Computed properties of K2IrBr5 (P4/mmm)

K2IrBr5 was modelled from Cs2RhCl5 (P4/mmm; itself a constructed crystal) by replacing Cl by Br, then replacing Rh by Ir, then replacing Cs by K.

How was it computed?
r2SCAN: meta-GGA DFT (VASP), gave the structure
PBEsol: plane-wave DFT (VASP), relaxed for itself
MACE-MPA-0: machine-learned potential, relaxed for itself

Computing times, on virtual CPUs of a shared Intel Xeon server
Method | k-points | One run
r2SCAN (VASP) | 5×5×8 | 2.9 min on 2 CPUs
PBEsol (VASP) | 5×5×8 | 2.4 min on 1 CPU
HSE12s (VASP) | 3×3×4 | 5.3 min on 16 CPUs
MACE-MPA-0 | n/a | under 1 s on 1 CPU
One run is the wall time to compute the 8-atom cell from scratch, at fixed geometry with those k-points, plus any analysis of its bands, orbitals and charges, which differs between methods.

A machine-learned potential finds that this structure, once disturbed, distorts and gains at least 46 meV per atom. The formation energy's elemental references include the Br2 molecule. The density of states is a broadened average over interpolated bands, and can be 20% or more from the value at the Fermi level itself. A review of the runs doubts the density of states from r2SCAN (VASP), as a missing or small moment may come from starting with too little spin, or none.

Where are the atoms?
The crystal is tetragonal (P4/mmm). Its primitive cell in POSCAR format:
K2IrBr5
1.0
7.2629 0 0
0 7.2629 0
0 0 5.0602
Br Ir K
5 1 2
Direct
0 0 0.5
0.2432 0.2432 0
0.7568 0.7568 0
0.7568 0.2432 0
0.2432 0.7568 0
0 0 0
0 0.5 0.5
0.5 0 0.5

What does the calculation predict?
Property | Method and value
Formation energy (eV/atom) | r2SCAN gives −1.223, PBEsol gives −1.071, MACE-MPA-0 gives −1.121
Volume per atom (Å³) | r2SCAN gives 33.37, PBEsol gives 32.21, MACE-MPA-0 gives 35.25
Bulk modulus (GPa) | MACE-MPA-0 gives 11
Density of states at E_F (states/eV per atom) | r2SCAN gives 0.55, PBEsol gives 0.67

It has no band gap in r2SCAN, and the states at the Fermi level are mainly Ir d and Br p. r2SCAN-L in the program VASP has no result, as it failed a test of convergence. The hybrid HSE06 in the program VASP has no result, as it failed a test of convergence.

What is known of its stability?
At 0 K, MACE-MPA-0 finds it unstable, with imaginary vibration at the zone centre (down to 39i cm⁻¹).